Relaxed structures from a DFT study of a C dangling bond (backed by three Si) near the interface of SiO2 on the polar faces of 4H-SiC

They can include metastable forms and reference structures, such as a clean host or a free molecule. Learned potentials proposed many of the starting structures, and made any amorphous part.

A reaction's end (C91H9O63Si120, net moment 1 μB), relaxed in r2SCAN:
283
Lattice="11.0972 0 0 -0.4268 11.089 0 -0.8096 0.6209 25.9901" pbc="T T T"
C 4.061 4.63 0.504
C 4.932 1.63 0.646
C 3.171 7.621 0.625
C 7.961 1.036 0.733
C 0.973 5.297 0.726
C 6.158 6.858 0.698
C 8.276 9.022 0.699
C 10.851 0.107 0.76
C 1.886 2.377 0.756
C 10.014 3.047 0.781
C 7.033 3.885 0.774
C 9.184 6.062 0.812
C 0.183 8.284 0.8
C 5.303 9.811 0.78
C 2.317 10.556 0.755
Si 3.626 2.894 1.232
Si 2.754 5.849 1.169
Si 6.596 2.17 1.345
Si 5.739 5.125 1.292
Si 7.854 7.316 1.349
Si 4.878 8.081 1.33
Si 1.896 8.814 1.34
Si 7.033 10.316 1.267
Si 1.459 0.656 1.376
Si 0.606 3.574 1.38
Si 8.738 4.312 1.387
Si -0.225 6.581 1.433
Si 9.983 9.495 1.374
Si 4.033 11.038 1.359
Si 9.633 1.36 1.491
C 2.751 5.839 3.124
C 6.595 2.147 3.233
C 3.62 2.894 3.161
C 5.729 5.107 3.193
C 7.876 7.314 3.232
C 4.878 8.067 3.215
C 1.905 8.801 3.23
C 7.034 10.307 3.189
C 4.035 11.031 3.239
C 1.468 0.664 3.257
C 9.602 1.383 3.327
C 0.619 3.605 3.26
C 8.736 4.352 3.26
C -0.221 6.567 3.287
C 10 9.517 3.256
Si 5.31 3.382 3.841
Si 2.341 4.121 3.82
Si 4.449 6.336 3.822
Si 1.497 7.068 3.85
Si 6.592 8.567 3.835
Si 6.171 0.424 3.859
Si 3.185 1.174 3.855
Si 0.21 1.891 3.918
Si 8.299 2.628 3.888
Si 10.445 4.84 3.89
Si 7.439 5.59 3.853
Si 9.582 7.8 3.887
Si 3.607 9.302 3.863
Si 0.619 10.022 3.878
Si 8.726 10.746 3.896
C 5.313 3.377 5.743
C 2.343 4.121 5.733
C 7.443 5.592 5.746
C 4.454 6.339 5.728
C 1.494 7.069 5.747
C 6.591 8.562 5.736
C 6.17 0.413 5.753
C 3.184 1.169 5.759
C 0.201 1.893 5.794
C 8.297 2.628 5.77
C 10.443 4.846 5.77
C 9.585 7.803 5.77
C 3.608 9.3 5.759
C 0.622 10.026 5.774
C 8.725 10.751 5.778
Si 1.482 0.665 6.404
Si 9.579 1.392 6.388
Si 6.586 2.134 6.379
Si 3.613 2.889 6.387
Si 0.64 3.625 6.383
Si 8.728 4.357 6.375
Si 5.73 5.107 6.363
Si 2.763 5.84 6.383
Si -0.216 6.575 6.374
Si 7.865 7.324 6.365
Si 4.885 8.063 6.372
Si 1.908 8.794 6.391
Si 10.011 9.528 6.4
Si 7.016 10.274 6.397
Si 4.037 11.023 6.391
C 5.727 5.11 8.247
C 7.863 7.33 8.242
C 1.48 0.668 8.295
C 9.578 1.39 8.261
C 6.582 2.125 8.263
C 3.614 2.884 8.288
C 0.645 3.626 8.262
C 8.732 4.356 8.253
C 2.76 5.84 8.283
C -0.212 6.58 8.251
C 4.887 8.062 8.269
C 1.908 8.795 8.283
C 10.012 9.534 8.286
C 7.015 10.278 8.29
C 4.035 11.019 8.289
Si 6.993 3.857 8.844
Si 9.163 6.113 8.834
Si 7.875 0.916 8.921
Si 4.883 1.65 8.944
Si 1.91 2.4 8.93
Si 10.04 3.105 8.857
Si 4.034 4.607 8.923
Si 1.053 5.345 8.916
Si 6.165 6.83 8.895
Si 3.189 7.564 8.922
Si 0.198 8.3 8.908
Si 8.297 9.044 8.909
Si 5.309 9.782 8.927
Si 2.332 10.521 8.921
Si -0.663 11.265 8.914
C 10.051 3.094 10.719
C 6.985 3.848 10.696
C 9.162 6.119 10.684
C 7.878 0.921 10.833
C 1.908 2.408 10.837
C 4.038 4.609 10.832
C 1.052 5.342 10.828
C 6.166 6.829 10.793
C 3.193 7.567 10.829
C 0.194 8.295 10.799
C 8.296 9.044 10.806
C 5.31 9.783 10.833
C 2.327 10.523 10.811
C -0.668 11.273 10.807
C 4.88 1.649 10.874
Si 8.732 4.354 11.115
Si 1.472 0.674 11.42
Si 5.771 5.092 11.401
Si -0.258 6.561 11.409
Si 7.882 7.298 11.401
Si 1.897 8.798 11.43
Si 10.014 9.542 11.409
Si 9.587 1.425 11.463
Si 6.606 2.163 11.461
Si 3.601 2.9 11.509
Si 0.604 3.621 11.467
Si 2.764 5.843 11.465
Si 4.902 8.059 11.474
Si 7.02 10.278 11.451
Si 4.022 10.997 11.488
C 8.738 4.338 12.84
C 1.477 0.676 13.278
C 5.815 5.079 13.283
C -0.286 6.533 13.313
C 7.9 7.27 13.299
C 1.878 8.796 13.306
C 10.016 9.558 13.28
C 7.02 10.279 13.341
C 9.584 1.452 13.443
C 6.619 2.175 13.395
C 0.565 3.625 13.422
C 2.782 5.858 13.373
C 4.919 8.054 13.419
C 4.019 10.979 13.411
C 3.583 2.92 13.473
Si 7.636 5.437 13.815
Si 8.355 2.878 13.898
Si 10.195 4.792 13.868
Si 4.553 6.297 13.937
Si 1.42 7.072 13.912
Si 9.596 7.815 13.865
Si 0.618 10.044 13.901
Si 8.729 10.777 13.945
Si 6.168 0.427 13.977
Si 3.164 1.146 13.975
Si 0.226 1.873 14.007
Si 5.347 3.411 13.976
Si 6.662 8.526 13.979
Si 3.556 9.215 14.045
Si 2.247 4.194 14.056
C 8.718 4.407 15.166
H 1.26 7.147 15.359
O 9.537 7.949 15.497
O 0.672 10.213 15.549
O 6.053 0.433 15.594
O 2.959 1.028 15.608
O 5.509 3.621 15.609
O 4.789 6.161 15.569
O 6.987 8.566 15.614
O 8.734 10.523 15.579
O 0.43 1.66 15.67
O 1.994 4.478 15.675
O 3.327 8.941 15.664
Si 8.486 9.012 16.148
Si 1.533 0.546 16.237
H 8.698 4.448 16.252
Si 5.184 4.911 16.535
H 10.396 1.744 17.106
Si 2.398 5.129 17.113
O 2.442 6.746 17.111
Si 3.08 8.242 17.124
Si 6.218 0.746 17.156
O 7.444 1.785 17.321
O 3.879 4.565 17.425
O 6.276 5.28 17.664
O 8.756 8.965 17.716
O 4.881 1.451 17.759
O 4.543 8.174 17.795
O 1.227 11.506 17.838
O 6.081 10.404 17.875
O 10.009 1.523 17.965
O 2.092 9.104 18.076
O 1.498 4.577 18.339
Si 8.6 2.153 18.391
O 8.723 3.775 18.52
Si 5.579 9.064 18.644
O 8.954 6.484 18.702
Si 8.392 7.988 18.948
Si 1.479 10.325 18.949
O 6.78 8.063 19.054
Si 4.557 2.213 19.158
O 2.994 2.599 19.293
Si 5.884 5.038 19.26
O 5.493 3.481 19.421
Si 8.705 5.078 19.486
Si 1.881 3.699 19.664
H 4.832 5.931 19.734
O 0.062 10.017 19.652
O 8.148 1.456 19.782
O 4.85 9.551 19.987
O 7.231 5.237 20.139
O 0.526 2.993 20.206
O 2.504 10.668 20.179
O 4.97 1.161 20.305
O 9.048 8.587 20.285
O 9.803 4.87 20.646
Si 4.057 10.762 20.68
Si 10.091 9.696 20.821
O 2.433 4.651 20.886
Si 8.663 1.168 21.282
Si -0.519 3.603 21.3
O 9.252 10.991 21.31
O 9.516 2.478 21.732
O 1.052 6.703 21.755
O -0.228 9.033 22.079
O 7.348 0.923 22.216
Si 1.649 5.252 22.18
O 4.518 10.66 22.232
H 6.519 3.795 22.498
O 0.407 4.223 22.502
Si 0.195 7.643 22.759
Si 5.62 11.517 23.073
O 9.966 6.801 23.203
O 2.531 5.515 23.512
O 5.216 1.563 23.838
O 1.143 7.918 24.049
O 8.84 4.46 24.099
O 4.104 3.697 24.223
O 9.767 2.03 24.316
O 5.081 5.986 24.311
O 3.938 8.179 24.268
O 6.679 8.241 24.278
O 2.39 10.115 24.334
O 8.709 10.373 24.331
O 6.16 10.648 24.311
O -0.001 11.233 24.331
O 2.617 1.582 24.367
Si 9.595 5.879 24.471
Si 3.678 5.175 24.608
Si 4.071 2.202 24.752
Si 5.322 7.509 24.82
Si 2.443 8.559 24.766
Si 7.317 9.666 24.836
Si 1.499 11.316 24.903
Si 9.633 11.623 24.885
Si 8.799 3.12 25.043
O 7.446 2.138 25.323
O -0.089 5.665 25.285
O 8.551 6.764 25.353
H 0.995 3.01 25.651
H 6.255 4.493 25.669
H -0.645 8.858 25.695
H 4.461 10.443 25.678

A reaction's end (C91H9O63Si120, net moment 1 μB), relaxed in r2SCAN:
283
Lattice="11.0972 0 0 -0.4268 11.089 0 -0.8096 0.6209 25.9901" pbc="T T T"
C 4.051 4.631 0.5
C 4.921 1.627 0.639
C 3.165 7.621 0.622
C 7.951 1.04 0.727
C 0.967 5.299 0.72
C 6.15 6.866 0.699
C 8.27 9.023 0.696
C 2.309 10.555 0.749
C 10.843 0.109 0.755
C 1.879 2.378 0.75
C 10.006 3.048 0.771
C 9.18 6.069 0.8
C 0.177 8.287 0.796
C 5.296 9.813 0.775
C 7.013 3.891 0.916
Si 3.619 2.894 1.228
Si 2.747 5.85 1.165
Si 6.582 2.158 1.339
Si 5.718 5.139 1.285
Si 7.848 7.318 1.346
Si 4.87 8.085 1.328
Si 1.889 8.814 1.336
Si 7.027 10.317 1.261
Si 1.452 0.657 1.37
Si 0.599 3.576 1.372
Si 8.742 4.319 1.37
Si -0.23 6.584 1.428
Si 9.977 9.497 1.37
Si 4.024 11.037 1.355
Si 9.625 1.363 1.483
C 2.744 5.841 3.121
C 6.585 2.143 3.237
C 3.614 2.895 3.156
C 5.718 5.113 3.198
C 7.87 7.316 3.228
C 4.871 8.071 3.213
C 1.899 8.803 3.225
C 7.027 10.308 3.184
C 4.027 11.032 3.235
C 1.462 0.666 3.252
C 9.595 1.386 3.319
C 0.613 3.606 3.253
C 8.734 4.356 3.257
C -0.226 6.57 3.282
C 9.994 9.519 3.252
Si 5.303 3.384 3.837
Si 2.335 4.123 3.815
Si 7.432 5.592 3.848
Si 4.439 6.342 3.822
Si 1.491 7.07 3.846
Si 6.586 8.568 3.831
Si 6.163 0.421 3.858
Si 3.178 1.176 3.85
Si 0.203 1.893 3.912
Si 8.292 2.63 3.881
Si 10.443 4.843 3.886
Si 9.576 7.802 3.882
Si 3.599 9.305 3.86
Si 0.613 10.024 3.873
Si 8.72 10.749 3.891
C 5.307 3.379 5.74
C 2.337 4.124 5.729
C 7.437 5.594 5.741
C 4.447 6.343 5.727
C 1.488 7.072 5.743
C 6.585 8.563 5.732
C 6.164 0.413 5.751
C 3.178 1.171 5.755
C 0.195 1.895 5.788
C 8.292 2.63 5.763
C 10.439 4.848 5.766
C 9.579 7.806 5.766
C 3.601 9.302 5.756
C 0.616 10.028 5.769
C 8.719 10.753 5.773
Si 1.476 0.667 6.399
Si 9.573 1.394 6.382
Si 6.58 2.136 6.374
Si 3.607 2.891 6.383
Si 0.635 3.627 6.378
Si 8.723 4.36 6.369
Si 5.724 5.11 6.358
Si 2.756 5.843 6.38
Si -0.221 6.577 6.369
Si 7.86 7.326 6.36
Si 4.879 8.066 6.369
Si 1.902 8.797 6.387
Si 10.005 9.531 6.395
Si 7.01 10.276 6.393
Si 4.031 11.024 6.388
C 8.726 4.358 8.247
C 5.722 5.112 8.243
C -0.217 6.582 8.246
C 7.858 7.333 8.237
C 1.474 0.671 8.29
C 9.572 1.392 8.256
C 6.577 2.128 8.258
C 3.609 2.886 8.284
C 0.64 3.628 8.257
C 2.754 5.842 8.279
C 4.882 8.065 8.265
C 1.902 8.798 8.278
C 10.007 9.536 8.281
C 7.01 10.28 8.285
C 4.03 11.021 8.285
Si 6.988 3.859 8.839
Si 9.158 6.115 8.829
Si 7.87 0.919 8.916
Si 4.878 1.653 8.939
Si 1.905 2.402 8.925
Si 10.035 3.107 8.852
Si 4.029 4.609 8.918
Si 1.048 5.347 8.912
Si 6.16 6.832 8.89
Si 3.184 7.567 8.918
Si 0.193 8.302 8.903
Si 8.292 9.047 8.905
Si 5.304 9.785 8.922
Si 2.327 10.524 8.917
Si -0.669 11.267 8.909
C 10.047 3.097 10.714
C 6.981 3.85 10.691
C 9.157 6.121 10.679
C 7.874 0.924 10.828
C 1.903 2.411 10.832
C 4.034 4.611 10.827
C 1.047 5.344 10.823
C 6.162 6.831 10.788
C 3.188 7.569 10.825
C 0.189 8.297 10.795
C 8.292 9.047 10.801
C 5.305 9.786 10.828
C 2.323 10.526 10.806
C -0.672 11.276 10.802
C 4.876 1.652 10.869
Si 8.728 4.356 11.11
Si 1.468 0.677 11.415
Si 5.767 5.094 11.396
Si -0.262 6.563 11.405
Si 7.877 7.301 11.396
Si 1.892 8.801 11.425
Si 10.009 9.545 11.404
Si 7.016 10.281 11.446
Si 9.583 1.427 11.458
Si 6.602 2.165 11.456
Si 3.597 2.903 11.504
Si 0.6 3.623 11.462
Si 2.76 5.845 11.461
Si 4.897 8.062 11.469
Si 4.018 10.999 11.483
C 8.735 4.341 12.835
C 1.473 0.679 13.273
C 5.811 5.082 13.277
C -0.289 6.536 13.308
C 7.896 7.273 13.294
C 1.874 8.798 13.301
C 10.012 9.561 13.274
C 7.017 10.281 13.336
C 9.581 1.455 13.438
C 6.616 2.178 13.389
C 0.561 3.628 13.418
C 2.778 5.86 13.368
C 4.915 8.056 13.413
C 4.016 10.982 13.406
C 3.579 2.922 13.468
Si 7.632 5.44 13.809
Si 8.351 2.881 13.892
Si 10.191 4.795 13.863
Si 4.549 6.3 13.931
Si 1.417 7.074 13.907
Si 9.592 7.817 13.86
Si 0.614 10.047 13.896
Si 8.725 10.78 13.939
Si 6.165 0.429 13.972
Si 3.16 1.149 13.969
Si 0.222 1.876 14.003
Si 5.343 3.413 13.97
Si 6.658 8.529 13.974
Si 3.553 9.217 14.04
Si 2.244 4.196 14.052
C 8.714 4.409 15.16
H 1.257 7.148 15.354
O 9.534 7.952 15.491
O 0.669 10.215 15.544
O 6.054 0.436 15.588
O 2.958 1.03 15.602
O 5.506 3.623 15.603
O 4.786 6.164 15.562
O 6.985 8.569 15.609
O 8.731 10.527 15.573
O 0.428 1.663 15.665
O 1.993 4.48 15.671
O 3.325 8.943 15.659
Si 8.484 9.016 16.143
Si 1.532 0.549 16.232
H 8.693 4.449 16.246
Si 5.184 4.914 16.528
H 10.397 1.744 17.104
Si 2.398 5.131 17.109
O 2.441 6.748 17.105
Si 3.081 8.244 17.119
Si 6.222 0.746 17.151
O 7.445 1.787 17.318
O 3.881 4.57 17.421
O 6.279 5.285 17.651
O 8.758 8.97 17.71
O 4.883 1.446 17.756
O 4.546 8.175 17.787
O 1.228 11.509 17.833
O 6.088 10.402 17.866
O 10.009 1.52 17.962
O 2.095 9.107 18.072
O 1.501 4.578 18.337
Si 8.603 2.155 18.387
O 8.733 3.778 18.508
Si 5.583 9.063 18.635
O 8.967 6.489 18.692
Si 8.397 7.991 18.941
Si 1.482 10.328 18.944
O 6.784 8.062 19.045
Si 4.565 2.214 19.153
Si 5.892 5.039 19.248
O 3.003 2.604 19.289
O 5.506 3.48 19.404
Si 8.717 5.082 19.473
O 0.066 10.019 19.647
Si 1.889 3.702 19.662
H 4.839 5.928 19.728
O 8.15 1.464 19.781
O 4.854 9.553 19.977
O 7.242 5.243 20.121
O 0.535 2.994 20.204
O 2.509 10.671 20.172
O 4.975 1.163 20.304
O 9.05 8.591 20.279
O 9.81 4.87 20.637
Si 4.062 10.762 20.673
Si 10.093 9.699 20.816
O 2.441 4.655 20.882
Si 8.666 1.172 21.28
Si -0.511 3.606 21.297
O 9.255 10.995 21.305
O 9.522 2.482 21.729
O 1.06 6.706 21.749
O -0.225 9.035 22.073
O 7.352 0.919 22.214
Si 1.66 5.256 22.178
O 4.524 10.654 22.224
H 6.695 4.022 22.268
O 0.415 4.228 22.498
H 6.168 3.69 22.673
Si 0.197 7.643 22.751
Si 5.622 11.515 23.067
O 9.968 6.8 23.191
O 2.546 5.526 23.506
O 5.207 1.556 23.828
O 1.138 7.915 24.047
O 8.839 4.471 24.094
O 4.085 3.689 24.214
O 9.734 2.027 24.313
O 5.098 5.969 24.34
O 3.933 8.161 24.264
O 6.674 8.239 24.277
O 2.384 10.109 24.33
O 8.706 10.368 24.329
O 6.158 10.649 24.31
O -0.009 11.241 24.325
O 2.612 1.575 24.36
Si 9.596 5.885 24.463
Si 3.686 5.169 24.61
Si 4.065 2.196 24.745
Si 5.321 7.502 24.822
Si 2.44 8.553 24.762
Si 7.313 9.663 24.833
Si 1.491 11.311 24.896
Si 9.622 11.625 24.88
Si 8.773 3.131 25.034
O 7.41 2.166 25.32
O -0.089 5.665 25.279
O 8.566 6.786 25.345
H 0.99 3.01 25.645
H -0.652 8.86 25.691
H 4.453 10.443 25.673

A reaction's end (C91H9O63Si120, net moment 1 μB), relaxed in r2SCAN:
283
Lattice="11.0972 0 0 -0.4268 11.089 0 -0.8096 0.6209 25.9901" pbc="T T T"
C 4.066 4.631 0.497
C 4.938 1.631 0.638
C 3.176 7.621 0.619
C 7.966 1.038 0.726
C 1.892 2.378 0.749
C 0.978 5.298 0.718
C 6.164 6.86 0.691
C 8.282 9.024 0.692
C 2.323 10.556 0.748
C 10.857 0.108 0.753
C 10.019 3.048 0.774
C 7.039 3.886 0.768
C 9.189 6.063 0.805
C 0.189 8.285 0.793
C 5.309 9.812 0.773
Si 3.632 2.894 1.225
Si 2.76 5.849 1.161
Si 6.602 2.171 1.338
Si 5.744 5.126 1.285
Si 7.859 7.318 1.342
Si 4.883 8.081 1.323
Si 1.901 8.815 1.333
Si 7.039 10.318 1.26
Si 1.465 0.657 1.369
Si 0.611 3.575 1.373
Si 8.743 4.314 1.38
Si -0.219 6.582 1.425
Si 9.989 9.496 1.367
Si 4.039 11.039 1.352
Si 9.639 1.361 1.484
C 2.757 5.84 3.117
C 1.474 0.665 3.25
C 6.6 2.147 3.226
C 3.626 2.895 3.154
C 5.734 5.108 3.186
C 7.882 7.316 3.225
C 4.884 8.068 3.208
C 1.911 8.802 3.222
C 10.006 9.518 3.249
C 7.04 10.308 3.182
C 4.04 11.032 3.232
C 9.608 1.384 3.32
C 0.625 3.605 3.252
C 8.742 4.353 3.253
C -0.215 6.568 3.279
Si 3.19 1.175 3.848
Si 5.316 3.383 3.834
Si 2.346 4.122 3.812
Si 7.444 5.591 3.846
Si 4.455 6.337 3.815
Si 1.503 7.069 3.843
Si 6.597 8.568 3.828
Si 6.177 0.425 3.852
Si 0.216 1.892 3.911
Si 8.304 2.629 3.881
Si 10.451 4.84 3.883
Si 9.588 7.801 3.88
Si 3.612 9.303 3.856
Si 0.625 10.023 3.871
Si 8.732 10.747 3.889
C 6.176 0.414 5.746
C 5.319 3.378 5.736
C 2.349 4.122 5.726
C 7.448 5.593 5.739
C 4.46 6.34 5.721
C 1.499 7.07 5.74
C 6.596 8.562 5.729
C 3.19 1.17 5.752
C 0.207 1.894 5.787
C 8.303 2.629 5.763
C 10.449 4.846 5.763
C 9.591 7.804 5.763
C 3.613 9.301 5.752
C 0.627 10.027 5.767
C 8.73 10.752 5.771
Si 1.488 0.666 6.397
Si 9.585 1.393 6.381
Si 6.592 2.135 6.372
Si 3.619 2.89 6.38
Si 0.646 3.626 6.376
Si 8.734 4.358 6.367
Si 5.736 5.108 6.355
Si 2.768 5.841 6.376
Si -0.21 6.576 6.366
Si 7.871 7.325 6.358
Si 4.891 8.064 6.365
Si 1.913 8.795 6.384
Si 10.016 9.529 6.393
Si 7.021 10.275 6.39
Si 4.043 11.023 6.384
C 8.737 4.357 8.246
C 5.733 5.111 8.24
C -0.207 6.581 8.244
C 7.868 7.332 8.235
C 1.485 0.669 8.288
C 9.583 1.391 8.254
C 6.588 2.126 8.256
C 3.62 2.885 8.281
C 0.65 3.627 8.255
C 2.765 5.841 8.276
C 4.893 8.063 8.262
C 1.913 8.796 8.275
C 10.017 9.535 8.279
C 7.021 10.279 8.283
C 4.041 11.02 8.282
Si 10.045 3.106 8.85
Si 6.999 3.858 8.837
Si 9.168 6.114 8.827
Si 7.88 0.917 8.914
Si 4.889 1.651 8.937
Si 1.916 2.401 8.922
Si 4.04 4.608 8.916
Si 1.059 5.346 8.909
Si 6.17 6.831 8.887
Si 3.195 7.565 8.915
Si 0.204 8.3 8.9
Si 8.303 9.046 8.902
Si 5.315 9.783 8.92
Si 2.338 10.522 8.914
Si -0.658 11.266 8.907
C 10.057 3.095 10.712
C 6.991 3.849 10.689
C 9.167 6.12 10.677
C 7.884 0.922 10.826
C 1.913 2.409 10.83
C 4.043 4.61 10.825
C 1.057 5.343 10.821
C 6.172 6.83 10.786
C 3.198 7.568 10.822
C 0.199 8.296 10.792
C 8.301 9.045 10.799
C 5.315 9.784 10.825
C 2.333 10.524 10.803
C -0.662 11.274 10.8
C 4.886 1.651 10.867
Si 8.738 4.355 11.108
Si 1.478 0.675 11.413
Si 5.777 5.093 11.394
Si -0.252 6.562 11.402
Si 7.887 7.3 11.394
Si 1.902 8.799 11.423
Si 10.019 9.543 11.401
Si 7.026 10.279 11.444
Si 9.593 1.426 11.456
Si 6.611 2.164 11.453
Si 3.606 2.901 11.502
Si 0.609 3.622 11.459
Si 2.77 5.844 11.458
Si 4.907 8.06 11.467
Si 4.027 10.998 11.481
C 8.744 4.339 12.833
C 1.482 0.677 13.271
C 5.82 5.08 13.276
C -0.28 6.535 13.306
C 7.905 7.271 13.292
C 1.883 8.797 13.299
C 10.021 9.559 13.273
C 7.026 10.28 13.334
C 9.589 1.453 13.436
C 6.625 2.176 13.388
C 0.57 3.626 13.415
C 2.788 5.859 13.366
C 4.924 8.055 13.411
C 4.025 10.98 13.404
C 3.588 2.921 13.466
Si 7.641 5.438 13.808
Si 8.36 2.879 13.89
Si 10.2 4.793 13.861
Si 4.559 6.299 13.93
Si 1.426 7.073 13.904
Si 9.601 7.816 13.858
Si 0.623 10.046 13.894
Si 8.734 10.778 13.938
Si 6.174 0.428 13.969
Si 3.169 1.147 13.968
Si 0.231 1.874 14
Si 5.353 3.412 13.968
Si 2.252 4.195 14.049
Si 6.667 8.527 13.972
Si 3.561 9.216 14.038
C 8.724 4.407 15.158
H 1.265 7.148 15.351
O 9.543 7.95 15.49
O 0.677 10.214 15.542
O 6.058 0.436 15.586
O 2.965 1.028 15.601
O 5.514 3.622 15.602
O 4.795 6.163 15.561
O 6.992 8.567 15.607
O 8.739 10.524 15.572
O 0.436 1.662 15.662
O 1.999 4.479 15.667
O 3.332 8.943 15.657
Si 8.491 9.013 16.141
Si 1.538 0.547 16.23
H 8.703 4.448 16.244
Si 5.19 4.912 16.528
Si 6.224 0.748 17.148
H 10.402 1.75 17.097
Si 2.403 5.131 17.105
O 2.447 6.748 17.103
Si 3.084 8.244 17.117
O 7.448 1.789 17.315
O 3.884 4.567 17.418
O 6.282 5.28 17.656
O 8.76 8.965 17.709
O 4.886 1.45 17.753
O 4.549 8.176 17.787
O 1.231 11.507 17.831
O 6.089 10.405 17.864
O 10.014 1.527 17.955
O 2.097 9.106 18.07
O 1.503 4.58 18.332
Si 8.606 2.155 18.384
O 8.727 3.777 18.517
Si 5.584 9.067 18.634
O 8.956 6.485 18.698
Si 8.396 7.99 18.943
Si 1.483 10.326 18.943
O 6.783 8.066 19.048
Si 4.56 2.214 19.15
O 2.997 2.601 19.282
Si 5.889 5.038 19.252
O 5.497 3.481 19.413
Si 8.707 5.08 19.483
O 0.066 10.017 19.645
Si 1.886 3.702 19.656
H 4.835 5.932 19.722
O 8.156 1.455 19.774
O 4.853 9.559 19.975
O 7.233 5.234 20.136
O 0.531 2.996 20.198
O 2.506 10.67 20.174
O 4.97 1.165 20.301
O 9.05 8.589 20.279
O 9.807 4.872 20.642
Si 4.06 10.765 20.674
Si -1.002 9.696 20.815
O 2.439 4.653 20.878
Si 8.669 1.17 21.275
Si -0.513 3.605 21.294
O 9.257 10.992 21.306
O 9.522 2.48 21.725
O 1.058 6.704 21.748
H 5.297 7.349 21.717
O -0.224 9.033 22.073
O 7.353 0.931 22.209
Si 1.656 5.253 22.173
O 4.525 10.661 22.224
O 0.414 4.224 22.495
Si 0.2 7.642 22.752
Si 5.627 11.52 23.065
O 9.971 6.799 23.195
O 2.537 5.518 23.505
O 5.224 1.568 23.827
O 1.146 7.917 24.044
O 8.84 4.46 24.091
O 4.109 3.698 24.215
O 9.774 2.031 24.31
O 5.089 5.984 24.309
O 3.942 8.177 24.263
O 6.686 8.243 24.273
O 2.395 10.114 24.326
O 8.715 10.375 24.324
O 6.166 10.65 24.303
O 0.005 11.234 24.324
O 2.625 1.581 24.358
Si 9.597 5.877 24.463
Si 3.684 5.175 24.602
Si 4.078 2.203 24.744
Si 5.329 7.51 24.812
Si 2.447 8.559 24.76
Si 7.323 9.669 24.829
Si 1.505 11.316 24.895
Si 9.639 11.624 24.879
Si 8.805 3.121 25.037
O 7.452 2.139 25.317
O -0.086 5.663 25.277
O 8.555 6.763 25.346
H 1 3.011 25.644
H 6.261 4.495 25.663
H -0.64 8.859 25.687
H 4.467 10.444 25.671
